Relaxed structures from a DFT study of Mn at the Σ5 (310)[001] symmetric tilt grain boundary in fcc Cu

They can include metastable forms and reference structures, such as a clean host or a free molecule. Learned potentials proposed many of the starting structures, and made any amorphous part.

A periodic cell (Cu159Mn, net moment 4.2 μB), relaxed in r2SCAN with the first 24 atoms held:
160
Lattice="7.1513 5.6536 0 -7.1513 5.6536 0 0 0 23.2678" pbc="T T T"
Cu 0.894 0.896 0
Cu -4.469 4.713 0
Cu -0.894 4.713 0
Cu 2.682 4.714 0
Cu -2.682 6.549 0
Cu 0.894 6.549 0
Cu 4.47 6.549 0
Cu -0.894 10.367 0
Cu -2.681 3.13 1.147
Cu 0.894 3.131 1.147
Cu -2.682 8.784 1.147
Cu 0.894 8.784 1.147
Cu -0.894 1.404 1.563
Cu -4.469 7.059 1.563
Cu -0.894 7.058 1.563
Cu 2.682 7.058 1.563
Cu -0.894 1.404 21.704
Cu -4.469 7.059 21.704
Cu -0.894 7.058 21.704
Cu 2.682 7.058 21.704
Cu -2.681 3.13 22.12
Cu 0.894 3.131 22.12
Cu -2.682 8.784 22.12
Cu 0.894 8.784 22.12
Cu -6.256 5.356 2.095
Cu -2.679 5.356 2.098
Cu 0.892 5.357 2.098
Cu 4.468 5.356 2.096
Cu -4.468 3.695 2.702
Cu -0.893 3.694 2.706
Cu 2.681 3.695 2.703
Cu -0.893 9.348 2.704
Cu 0.892 1.952 3.285
Cu -2.68 7.608 3.289
Cu 0.893 7.608 3.289
Cu 4.472 7.606 3.285
Cu -4.467 5.931 3.823
Cu -0.893 5.931 3.829
Cu 2.681 5.931 3.824
Cu 6.258 5.934 3.815
Cu -2.68 4.238 4.388
Cu 0.895 4.237 4.388
Cu 4.468 4.241 4.382
Cu 0.897 9.895 4.382
Cu -0.892 2.534 4.972
Cu 2.677 2.537 4.96
Cu -0.892 8.196 4.975
Cu 2.691 8.192 4.96
Cu 0.899 0.843 5.533
Cu -2.683 6.49 5.533
Cu 0.898 6.49 5.533
Cu 4.467 6.497 5.533
Cu -4.466 4.807 6.087
Cu -0.891 4.794 6.086
Cu 2.683 4.806 6.087
Cu -0.892 10.476 6.068
Cu -2.695 8.758 6.639
Cu 0.911 8.76 6.639
Cu -2.684 3.106 6.659
Cu 0.9 3.105 6.659
Cu -0.892 1.403 7.246
Cu -0.89 7.037 7.228
Cu -4.461 7.07 7.238
Cu 2.678 7.07 7.237
Cu -6.235 5.393 7.803
Cu -2.689 5.367 7.798
Cu 0.908 5.366 7.799
Cu 4.451 5.393 7.803
Cu -4.478 3.697 8.347
Cu -0.89 3.698 8.336
Cu 2.697 3.695 8.348
Mn -0.892 9.349 8.36
Cu 0.895 1.969 8.93
Cu -2.694 7.588 8.944
Cu 0.914 7.589 8.945
Cu 4.473 7.624 8.929
Cu -0.889 5.946 9.518
Cu -4.481 5.95 9.544
Cu 2.701 5.951 9.546
Cu 6.259 5.981 9.565
Cu 4.456 4.244 10.109
Cu -2.679 4.265 10.066
Cu 0.9 4.263 10.066
Cu 0.915 9.901 10.108
Cu 2.671 2.526 10.501
Cu -0.891 2.558 10.496
Cu -0.889 8.133 10.53
Cu 2.7 8.182 10.5
Cu 0.892 0.948 11.647
Cu -0.888 4.788 11.638
Cu 4.478 6.6 11.644
Cu -0.889 10.403 11.637
Cu -4.444 4.774 11.652
Cu 2.665 4.771 11.653
Cu -2.688 6.613 11.664
Cu 0.91 6.613 11.661
Cu -0.889 2.534 12.788
Cu 2.679 2.536 12.794
Cu -0.888 8.193 12.815
Cu 2.696 8.19 12.793
Cu -2.667 4.26 13.214
Cu 0.889 4.259 13.216
Cu 4.469 4.261 13.204
Cu 0.905 9.915 13.204
Cu -4.464 5.961 13.748
Cu -0.889 5.962 13.746
Cu 2.685 5.961 13.748
Cu 6.261 5.955 13.734
Cu 0.895 1.964 14.35
Cu 4.478 7.618 14.35
Cu -2.681 7.622 14.351
Cu 0.905 7.622 14.351
Cu -4.462 3.707 14.936
Cu -0.89 3.704 14.938
Cu 2.683 3.707 14.936
Cu -0.89 9.366 14.94
Cu -6.253 5.381 15.47
Cu -2.676 5.384 15.473
Cu 0.897 5.384 15.474
Cu 4.473 5.381 15.47
Cu -0.89 1.415 16.032
Cu -4.467 7.073 16.035
Cu -0.89 7.075 16.034
Cu 2.687 7.073 16.036
Cu -2.677 3.117 16.616
Cu 0.896 3.117 16.616
Cu -2.679 8.771 16.614
Cu 0.898 8.771 16.615
Cu -4.466 4.817 17.181
Cu -0.892 4.817 17.181
Cu 2.683 4.816 17.181
Cu -0.891 10.47 17.183
Cu 0.897 0.848 17.733
Cu -2.679 6.503 17.734
Cu 0.897 6.503 17.734
Cu 4.473 6.502 17.733
Cu -0.892 2.547 18.299
Cu 2.683 2.548 18.301
Cu -0.892 8.202 18.301
Cu 2.684 8.202 18.301
Cu -2.68 4.247 18.881
Cu 0.895 4.247 18.881
Cu 4.471 4.246 18.881
Cu 0.896 9.9 18.881
Cu -4.468 5.937 19.443
Cu -0.892 5.937 19.442
Cu 2.683 5.937 19.443
Cu 6.259 5.937 19.443
Cu 0.895 1.959 19.979
Cu -2.68 7.612 19.979
Cu 0.895 7.612 19.979
Cu 4.471 7.613 19.979
Cu -4.469 3.699 20.566
Cu -0.894 3.698 20.564
Cu 2.682 3.699 20.565
Cu -0.894 9.352 20.565
Cu -6.256 5.359 21.169
Cu -2.68 5.359 21.169
Cu 0.895 5.359 21.169
Cu 4.471 5.359 21.169

A periodic cell (Cu159Mn, net moment 4.4 μB), relaxed in r2SCAN with the first 24 atoms held:
160
Lattice="7.1513 5.6536 0 -7.1513 5.6536 0 0 0 23.2678" pbc="T T T"
Cu 0.894 0.896 0
Cu -4.469 4.713 0
Cu -0.894 4.713 0
Cu 2.682 4.714 0
Cu -2.682 6.549 0
Cu 0.894 6.549 0
Cu 4.47 6.549 0
Cu -0.894 10.367 0
Cu -2.681 3.13 1.147
Cu 0.894 3.131 1.147
Cu -2.682 8.784 1.147
Cu 0.894 8.784 1.147
Cu -0.894 1.404 1.563
Cu -4.469 7.059 1.563
Cu -0.894 7.058 1.563
Cu 2.682 7.058 1.563
Cu -0.894 1.404 21.704
Cu -4.469 7.059 21.704
Cu -0.894 7.058 21.704
Cu 2.682 7.058 21.704
Cu -2.681 3.13 22.12
Cu 0.894 3.131 22.12
Cu -2.682 8.784 22.12
Cu 0.894 8.784 22.12
Cu -6.257 5.356 2.095
Cu -2.682 5.357 2.096
Cu 0.894 5.358 2.096
Cu 4.469 5.356 2.096
Cu -4.469 3.697 2.701
Cu -0.893 3.699 2.698
Cu 2.682 3.697 2.702
Cu -0.893 9.351 2.702
Cu 0.896 1.956 3.283
Cu -2.68 7.61 3.287
Cu 0.893 7.61 3.287
Cu 4.468 7.609 3.283
Cu -4.466 5.934 3.821
Cu -0.893 5.933 3.825
Cu 2.68 5.934 3.822
Cu 6.258 5.934 3.821
Cu -2.679 4.241 4.383
Cu 0.893 4.241 4.384
Cu 4.47 4.243 4.384
Cu 0.895 9.897 4.384
Cu -0.892 2.546 4.953
Cu 2.686 2.543 4.964
Cu -0.892 8.198 4.967
Cu 2.682 8.197 4.963
Cu 0.899 0.847 5.522
Cu -2.677 6.495 5.532
Cu 0.891 6.495 5.533
Cu 4.467 6.5 5.522
Cu -4.461 4.81 6.08
Cu -0.891 4.804 6.09
Cu 2.678 4.809 6.08
Cu -0.891 10.468 6.081
Cu -2.678 3.108 6.647
Cu 0.894 3.108 6.648
Cu -2.679 8.765 6.648
Cu 0.895 8.766 6.648
Cu -0.891 1.426 7.207
Cu -4.46 7.065 7.228
Cu -0.891 7.06 7.232
Cu 2.678 7.066 7.227
Cu -6.243 5.384 7.769
Cu -2.674 5.367 7.801
Cu 0.893 5.367 7.802
Cu 4.46 5.383 7.77
Cu -4.457 3.696 8.321
Cu -0.89 3.688 8.347
Cu 2.676 3.695 8.322
Cu -0.89 9.351 8.325
Cu 0.911 1.962 8.919
Cu -2.671 7.606 8.909
Cu 0.89 7.606 8.908
Cu 4.459 7.617 8.919
Cu 6.259 5.966 9.443
Cu -0.89 5.936 9.533
Cu -4.454 5.957 9.526
Cu 2.673 5.957 9.527
Cu 4.463 4.257 10.004
Cu 0.907 9.915 10.005
Cu -2.688 4.242 10.08
Cu 0.908 4.241 10.081
Cu -0.89 2.495 10.486
Cu 2.717 2.537 10.481
Cu -0.889 8.173 10.48
Cu 2.651 8.193 10.479
Cu 0.972 1.019 11.632
Cu -0.889 4.737 11.632
Cu -4.504 4.765 11.632
Cu 2.727 4.765 11.633
Cu -2.674 6.582 11.631
Cu 0.893 6.581 11.632
Cu 4.397 6.673 11.618
Mn -0.892 10.503 11.636
Cu -0.889 2.492 12.782
Cu 2.719 2.536 12.787
Cu -0.89 8.17 12.787
Cu 2.657 8.188 12.786
Cu -2.686 4.239 13.184
Cu 0.909 4.239 13.184
Cu 4.464 4.256 13.264
Cu 0.91 9.91 13.26
Cu -0.889 5.933 13.733
Cu -4.454 5.954 13.741
Cu 2.674 5.954 13.741
Cu 6.263 5.964 13.828
Cu 0.913 1.962 14.348
Cu 4.462 7.616 14.348
Cu -2.669 7.603 14.357
Cu 0.893 7.605 14.356
Cu -4.456 3.693 14.944
Cu -0.889 3.686 14.92
Cu 2.676 3.694 14.946
Cu -0.89 9.349 14.94
Cu -6.24 5.382 15.496
Cu -2.673 5.365 15.464
Cu 0.894 5.366 15.464
Cu 4.461 5.382 15.497
Cu -4.458 7.063 16.039
Cu -0.89 7.058 16.034
Cu 2.679 7.064 16.039
Cu -0.889 1.425 16.061
Cu -2.676 3.108 16.619
Cu 0.896 3.108 16.619
Cu -2.678 8.764 16.618
Cu 0.897 8.764 16.617
Cu -4.461 4.809 17.187
Cu -0.891 4.804 17.177
Cu 2.678 4.809 17.188
Cu -0.891 10.467 17.186
Cu 0.901 0.845 17.744
Cu -2.675 6.494 17.733
Cu 0.894 6.495 17.734
Cu 4.469 6.499 17.744
Cu -0.892 2.545 18.315
Cu 2.686 2.543 18.304
Cu -0.892 8.197 18.299
Cu 2.681 8.196 18.303
Cu -2.678 4.241 18.883
Cu 0.894 4.241 18.883
Cu 4.471 4.243 18.883
Cu 0.896 9.896 18.882
Cu -4.465 5.933 19.445
Cu -0.893 5.932 19.442
Cu 2.68 5.933 19.446
Cu 6.259 5.933 19.446
Cu 0.897 1.956 19.984
Cu -2.678 7.61 19.979
Cu 0.893 7.61 19.98
Cu 4.469 7.609 19.984
Cu -4.469 3.697 20.566
Cu -0.894 3.699 20.57
Cu 2.682 3.697 20.566
Cu -0.894 9.35 20.565
Cu -6.256 5.357 21.17
Cu -2.68 5.358 21.171
Cu 0.895 5.359 21.17
Cu 4.471 5.357 21.17

A slab (Cu159Mn, net moment 4.2 μB), relaxed in r2SCAN with the first 24 atoms held:
160
Lattice="7.1513 5.6536 0 -7.1513 5.6536 0 0 0 35.08" pbc="T T F"
Cu -0.896 1.426 16.55
Cu -4.472 7.081 16.55
Cu -0.896 7.08 16.55
Cu 2.679 7.08 16.55
Cu -2.684 3.153 16.962
Cu 0.891 3.153 16.962
Cu -2.684 8.807 16.962
Cu 0.891 8.807 16.962
Cu 0.891 0.918 18.105
Cu -4.472 4.739 18.09
Cu -0.896 4.739 18.09
Cu 2.679 4.74 18.09
Cu -2.684 6.572 18.105
Cu 0.891 6.572 18.105
Cu 4.467 6.572 18.105
Cu -0.896 10.393 18.09
Cu -2.684 3.146 19.253
Cu 0.891 3.147 19.253
Cu -2.684 8.8 19.253
Cu 0.891 8.8 19.253
Cu -0.896 1.416 19.671
Cu -4.472 7.071 19.671
Cu -0.896 7.07 19.671
Cu 2.679 7.07 19.671
Cu -4.465 4.873 6.496
Cu -0.889 4.873 6.496
Cu 2.686 4.873 6.496
Cu -0.889 10.527 6.496
Cu 0.899 0.873 7
Cu -2.677 6.527 7
Cu 0.899 6.527 7
Cu 4.474 6.527 7
Cu -0.889 2.56 7.476
Cu 2.686 2.56 7.476
Cu -0.889 8.213 7.476
Cu 2.686 8.213 7.476
Cu -2.677 4.226 8.011
Cu 0.898 4.226 8.011
Cu 4.474 4.226 8.011
Cu 0.899 9.88 8.011
Cu -4.466 5.981 8.635
Cu -0.89 5.981 8.634
Cu 2.686 5.981 8.635
Cu 6.261 5.981 8.635
Cu 0.897 2.027 9.193
Cu -2.678 7.681 9.192
Cu 0.897 7.681 9.192
Cu 4.473 7.681 9.193
Cu -4.467 3.709 9.749
Cu -0.891 3.709 9.75
Cu 2.684 3.709 9.749
Cu -0.891 9.363 9.749
Cu -6.255 5.392 10.312
Cu -2.679 5.392 10.311
Cu 0.896 5.392 10.311
Cu 4.472 5.392 10.311
Cu -0.891 1.436 10.883
Cu -4.467 7.089 10.883
Cu -0.891 7.089 10.883
Cu 2.684 7.089 10.883
Cu -2.68 3.132 11.454
Cu 0.896 3.132 11.454
Cu -2.68 8.786 11.453
Cu 0.896 8.786 11.453
Cu -4.468 4.827 12.017
Cu -0.892 4.826 12.018
Cu 2.684 4.827 12.017
Cu -0.892 10.48 12.016
Cu 0.895 0.862 12.578
Cu -2.68 6.516 12.578
Cu 0.895 6.515 12.578
Cu 4.471 6.516 12.578
Cu -0.893 2.562 13.144
Cu 2.683 2.562 13.144
Cu -0.893 8.216 13.144
Cu 2.682 8.216 13.144
Cu -2.683 4.261 13.719
Cu 0.894 4.261 13.719
Cu 4.469 4.261 13.718
Cu 0.893 9.915 13.718
Cu -4.471 5.954 14.284
Cu -0.895 5.954 14.284
Cu 2.68 5.954 14.284
Cu 6.256 5.954 14.284
Cu 0.892 1.977 14.824
Cu -2.683 7.631 14.824
Cu 0.892 7.631 14.824
Cu 4.468 7.631 14.824
Cu -4.472 3.717 15.403
Cu -0.896 3.718 15.403
Cu 2.68 3.718 15.404
Cu -0.896 9.371 15.403
Cu -6.259 5.379 16.005
Cu -2.684 5.379 16.006
Cu 0.892 5.379 16.006
Cu 4.468 5.379 16.006
Cu -6.259 5.372 20.2
Cu -2.683 5.373 20.201
Cu 0.89 5.373 20.201
Cu 4.466 5.372 20.2
Cu -4.471 3.713 20.8
Cu -0.896 3.712 20.804
Cu 2.678 3.712 20.801
Cu -0.896 9.366 20.803
Cu 0.89 1.969 21.391
Cu -2.682 7.624 21.394
Cu 0.891 7.624 21.395
Cu 4.47 7.623 21.391
Cu -4.47 5.944 21.931
Cu -0.894 5.945 21.936
Cu 2.681 5.944 21.931
Cu 6.257 5.948 21.924
Cu -2.682 4.254 22.49
Cu 0.894 4.254 22.49
Cu 4.467 4.257 22.487
Cu 0.896 9.911 22.487
Cu -0.894 2.556 23.07
Cu 2.676 2.558 23.06
Cu -0.894 8.216 23.075
Cu 2.688 8.213 23.06
Cu 0.897 0.864 23.64
Cu -2.685 6.509 23.637
Cu 0.897 6.51 23.637
Cu 4.467 6.518 23.64
Cu -4.471 4.824 24.2
Cu -0.894 4.812 24.196
Cu 2.682 4.824 24.199
Cu -0.894 10.492 24.182
Cu -2.686 3.129 24.77
Cu 0.898 3.129 24.77
Cu -2.696 8.779 24.754
Cu 0.908 8.779 24.754
Cu -0.894 1.443 25.345
Cu -4.466 7.106 25.338
Cu -0.893 7.072 25.329
Cu 2.678 7.106 25.338
Cu -6.244 5.434 25.906
Cu -2.692 5.413 25.897
Cu 0.904 5.412 25.897
Cu 4.456 5.434 25.906
Cu -0.893 3.725 26.448
Cu -4.484 3.719 26.46
Cu 2.699 3.718 26.46
Mn -0.893 9.362 26.478
Cu 0.891 1.98 27.079
Cu -2.697 7.597 27.102
Cu 0.914 7.597 27.103
Cu 4.476 7.634 27.078
Cu -4.485 5.953 27.622
Cu -0.892 5.955 27.61
Cu 2.7 5.953 27.622
Cu 6.258 5.982 27.652
Cu -2.689 4.28 28.087
Cu 0.905 4.279 28.087
Cu 4.458 4.268 28.144
Cu 0.909 9.923 28.145
Cu 2.665 2.607 28.604
Cu -0.893 2.653 28.603
Cu -0.892 8.247 28.647
Cu 2.702 8.262 28.605

A slab (Cu159Mn, net moment 4.3 μB), relaxed in r2SCAN with the first 24 atoms held:
160
Lattice="7.1513 5.6536 0 -7.1513 5.6536 0 0 0 35.08" pbc="T T F"
Cu -0.896 1.426 16.55
Cu -4.472 7.081 16.55
Cu -0.896 7.08 16.55
Cu 2.679 7.08 16.55
Cu -2.684 3.153 16.962
Cu 0.891 3.153 16.962
Cu -2.684 8.807 16.962
Cu 0.891 8.807 16.962
Cu 0.891 0.918 18.105
Cu -4.472 4.739 18.09
Cu -0.896 4.739 18.09
Cu 2.679 4.74 18.09
Cu -2.684 6.572 18.105
Cu 0.891 6.572 18.105
Cu 4.467 6.572 18.105
Cu -0.896 10.393 18.09
Cu -2.684 3.146 19.253
Cu 0.891 3.147 19.253
Cu -2.684 8.8 19.253
Cu 0.891 8.8 19.253
Cu -0.896 1.416 19.671
Cu -4.472 7.071 19.671
Cu -0.896 7.07 19.671
Cu 2.679 7.07 19.671
Cu -4.465 4.873 6.497
Cu -0.89 4.873 6.497
Cu 2.686 4.873 6.497
Cu -0.889 10.527 6.497
Cu 0.899 0.873 7.001
Cu -2.677 6.527 7.001
Cu 0.899 6.527 7.001
Cu 4.474 6.527 7.001
Cu -0.889 2.56 7.477
Cu 2.686 2.56 7.477
Cu -0.889 8.213 7.477
Cu 2.686 8.213 7.477
Cu -2.677 4.226 8.012
Cu 0.898 4.226 8.012
Cu 4.474 4.226 8.012
Cu 0.899 9.88 8.012
Cu -4.466 5.981 8.636
Cu -0.89 5.981 8.636
Cu 2.686 5.981 8.636
Cu 6.261 5.981 8.636
Cu 0.897 2.027 9.193
Cu -2.679 7.681 9.193
Cu 0.897 7.681 9.193
Cu 4.473 7.681 9.193
Cu -4.467 3.709 9.75
Cu -0.891 3.709 9.75
Cu 2.684 3.709 9.75
Cu -0.891 9.363 9.75
Cu -6.255 5.392 10.312
Cu -2.679 5.392 10.312
Cu 0.896 5.392 10.312
Cu 4.472 5.392 10.312
Cu -0.891 1.436 10.884
Cu -4.467 7.089 10.884
Cu -0.891 7.089 10.884
Cu 2.684 7.089 10.884
Cu -2.68 3.132 11.454
Cu 0.896 3.132 11.454
Cu -2.68 8.786 11.454
Cu 0.896 8.786 11.454
Cu -4.468 4.827 12.017
Cu -0.892 4.827 12.017
Cu 2.683 4.827 12.017
Cu -0.892 10.48 12.017
Cu 0.895 0.862 12.579
Cu -2.68 6.516 12.578
Cu 0.895 6.516 12.579
Cu 4.471 6.516 12.579
Cu -0.893 2.562 13.145
Cu 2.682 2.562 13.145
Cu -0.893 8.216 13.145
Cu 2.682 8.216 13.145
Cu -2.682 4.261 13.718
Cu 0.893 4.261 13.718
Cu 4.469 4.261 13.718
Cu 0.894 9.914 13.718
Cu -4.471 5.954 14.284
Cu -0.896 5.954 14.284
Cu 2.68 5.954 14.285
Cu 6.256 5.954 14.285
Cu 0.892 1.977 14.824
Cu -2.683 7.631 14.825
Cu 0.892 7.631 14.824
Cu 4.468 7.631 14.825
Cu -4.472 3.718 15.404
Cu -0.896 3.717 15.404
Cu 2.679 3.718 15.404
Cu -0.896 9.371 15.404
Cu -6.259 5.379 16.005
Cu -2.683 5.379 16.006
Cu 0.892 5.379 16.005
Cu 4.468 5.379 16.006
Cu -6.261 5.372 20.2
Cu -2.685 5.374 20.202
Cu 0.892 5.372 20.2
Cu 4.467 5.371 20.202
Cu -4.47 3.713 20.798
Cu -0.898 3.713 20.798
Cu 2.681 3.711 20.805
Cu -0.898 9.365 20.805
Cu 0.893 1.969 21.392
Cu -2.683 7.622 21.396
Cu 0.891 7.622 21.392
Cu 4.468 7.626 21.384
Cu -4.47 5.942 21.934
Cu -0.894 5.942 21.933
Cu 2.68 5.946 21.929
Cu 6.258 5.946 21.929
Cu -2.682 4.251 22.491
Cu 0.89 4.252 22.483
Cu 4.469 4.253 22.499
Cu 0.898 9.906 22.483
Cu -0.89 2.566 23.064
Cu 2.681 2.554 23.069
Cu -0.893 8.207 23.07
Cu 2.679 8.22 23.064
Cu 0.894 0.86 23.638
Cu -2.681 6.501 23.639
Cu 0.894 6.513 23.638
Cu 4.469 6.527 23.619
Cu -4.475 4.822 24.204
Cu -0.889 4.822 24.204
Cu 2.671 4.819 24.188
Cu -0.883 10.472 24.188
Cu -2.682 3.128 24.773
Cu 0.901 3.135 24.767
Cu -2.682 8.754 24.769
Cu 0.886 8.788 24.767
Cu -0.878 1.467 25.334
Cu -4.478 7.089 25.342
Cu -0.885 7.089 25.343
Cu 2.667 7.12 25.334
Cu -6.276 5.415 25.907
Cu -2.682 5.418 25.9
Cu 0.912 5.414 25.907
Mn 4.47 5.414 25.924
Cu -4.472 3.728 26.455
Cu -0.889 3.727 26.456
Cu 2.669 3.693 26.472
Cu -0.877 9.347 26.471
Cu 0.878 1.96 27.083
Cu -2.679 7.61 27.09
Cu 0.914 7.612 27.082
Cu 4.471 7.654 27.099
Cu -4.483 5.951 27.615
Cu -0.878 5.95 27.616
Cu 2.68 5.955 27.665
Cu 6.262 5.956 27.666
Cu 4.472 4.231 28.15
Cu -2.68 4.297 28.103
Cu 0.897 4.258 28.102
Cu 0.895 9.912 28.102
Cu -0.895 2.633 28.606
Cu 2.664 2.582 28.605
Cu -0.872 8.236 28.605
Cu 2.686 8.287 28.606

A slab (Cu159Mn, net moment 4.4 μB), relaxed in r2SCAN with the first 24 atoms held:
160
Lattice="7.1513 5.6536 0 -7.1513 5.6536 0 0 0 35.08" pbc="T T F"
Cu -0.896 1.426 16.55
Cu -4.472 7.081 16.55
Cu -0.896 7.08 16.55
Cu 2.679 7.08 16.55
Cu -2.684 3.153 16.962
Cu 0.891 3.153 16.962
Cu -2.684 8.807 16.962
Cu 0.891 8.807 16.962
Cu 0.891 0.918 18.105
Cu -4.472 4.739 18.09
Cu -0.896 4.739 18.09
Cu 2.679 4.74 18.09
Cu -2.684 6.572 18.105
Cu 0.891 6.572 18.105
Cu 4.467 6.572 18.105
Cu -0.896 10.393 18.09
Cu -2.684 3.146 19.253
Cu 0.891 3.147 19.253
Cu -2.684 8.8 19.253
Cu 0.891 8.8 19.253
Cu -0.896 1.416 19.671
Cu -4.472 7.071 19.671
Cu -0.896 7.07 19.671
Cu 2.679 7.07 19.671
Cu -4.465 4.873 6.497
Cu -0.889 4.873 6.497
Cu 2.686 4.873 6.497
Cu -0.889 10.527 6.497
Cu 0.899 0.873 7
Cu -2.677 6.526 7
Cu 0.899 6.526 7
Cu 4.474 6.526 7
Cu -0.889 2.56 7.477
Cu 2.687 2.56 7.477
Cu -0.889 8.213 7.477
Cu 2.687 8.213 7.477
Cu -2.677 4.226 8.012
Cu 0.899 4.226 8.011
Cu 4.474 4.226 8.012
Cu 0.899 9.88 8.012
Cu -4.466 5.981 8.635
Cu -0.89 5.981 8.635
Cu 2.686 5.981 8.635
Cu 6.261 5.981 8.635
Cu 0.897 2.027 9.193
Cu -2.678 7.681 9.193
Cu 0.897 7.681 9.193
Cu 4.473 7.681 9.193
Cu -4.467 3.709 9.75
Cu -0.891 3.709 9.75
Cu 2.684 3.709 9.75
Cu -0.891 9.363 9.75
Cu -6.255 5.392 10.312
Cu -2.679 5.392 10.312
Cu 0.896 5.392 10.312
Cu 4.472 5.392 10.312
Cu -0.891 1.435 10.884
Cu -4.467 7.089 10.884
Cu -0.891 7.089 10.884
Cu 2.685 7.089 10.884
Cu -2.68 3.132 11.453
Cu 0.896 3.132 11.454
Cu -2.68 8.786 11.454
Cu 0.896 8.785 11.454
Cu -4.468 4.826 12.017
Cu -0.892 4.826 12.017
Cu 2.684 4.826 12.017
Cu -0.892 10.48 12.017
Cu 0.895 0.862 12.578
Cu -2.68 6.516 12.578
Cu 0.895 6.515 12.578
Cu 4.471 6.515 12.578
Cu -0.893 2.562 13.145
Cu 2.683 2.562 13.145
Cu -0.893 8.215 13.145
Cu 2.683 8.215 13.145
Cu -2.682 4.261 13.718
Cu 0.893 4.261 13.718
Cu 4.469 4.261 13.719
Cu 0.894 9.914 13.718
Cu -4.471 5.954 14.285
Cu -0.895 5.954 14.284
Cu 2.68 5.954 14.285
Cu 6.256 5.954 14.285
Cu 0.892 1.977 14.824
Cu -2.683 7.63 14.825
Cu 0.892 7.63 14.824
Cu 4.468 7.63 14.824
Cu -4.472 3.717 15.403
Cu -0.896 3.717 15.403
Cu 2.679 3.718 15.404
Cu -0.896 9.371 15.403
Cu -6.259 5.379 16.005
Cu -2.684 5.379 16.006
Cu 0.892 5.379 16.006
Cu 4.468 5.379 16.006
Cu -6.26 5.372 20.2
Cu -2.685 5.373 20.2
Cu 0.891 5.373 20.2
Cu 4.467 5.372 20.196
Cu -4.472 3.713 20.802
Cu -0.897 3.713 20.802
Cu 2.679 3.712 20.8
Cu -0.896 9.366 20.801
Cu 0.892 1.969 21.392
Cu -2.683 7.622 21.392
Cu 0.893 7.623 21.392
Cu 4.468 7.624 21.395
Cu -4.47 5.945 21.932
Cu -0.894 5.945 21.932
Cu 2.685 5.943 21.93
Cu 6.253 5.943 21.93
Cu -2.682 4.257 22.49
Cu 0.896 4.255 22.488
Cu 4.47 4.253 22.484
Cu 0.892 9.908 22.489
Cu -0.893 2.56 23.068
Cu 2.682 2.561 23.065
Cu -0.894 8.214 23.065
Cu 2.682 8.213 23.067
Cu 0.886 0.857 23.63
Cu -2.682 6.515 23.64
Cu 0.902 6.511 23.63
Cu 4.469 6.507 23.64
Cu -4.475 4.82 24.194
Cu -0.89 4.821 24.194
Cu 2.686 4.821 24.198
Cu -0.899 10.475 24.198
Cu -2.682 3.119 24.76
Cu 0.896 3.129 24.766
Cu -2.682 8.787 24.769
Cu 0.89 8.782 24.766
Cu -0.895 1.442 25.335
Cu -4.48 7.093 25.325
Cu -0.883 7.094 25.326
Cu 2.683 7.096 25.335
Cu -6.264 5.416 25.886
Cu -2.682 5.393 25.88
Cu 0.9 5.417 25.886
Cu 4.469 5.412 25.913
Cu -4.473 3.715 26.442
Cu -0.888 3.715 26.442
Cu 2.677 3.727 26.464
Cu -0.887 9.381 26.464
Cu 0.896 1.969 27.072
Mn -2.68 7.595 27.146
Cu 0.895 7.624 27.072
Cu 4.471 7.627 27.072
Cu -4.522 5.931 27.628
Cu -0.838 5.931 27.629
Cu 2.678 5.965 27.616
Cu 6.263 5.965 27.616
Cu -2.68 4.3 28.08
Cu 0.901 4.267 28.088
Cu 4.471 4.286 28.14
Cu 0.89 9.921 28.088
Cu -0.897 2.629 28.588
Cu 2.688 8.283 28.587
Cu 2.625 2.621 28.651
Cu -0.835 8.276 28.651
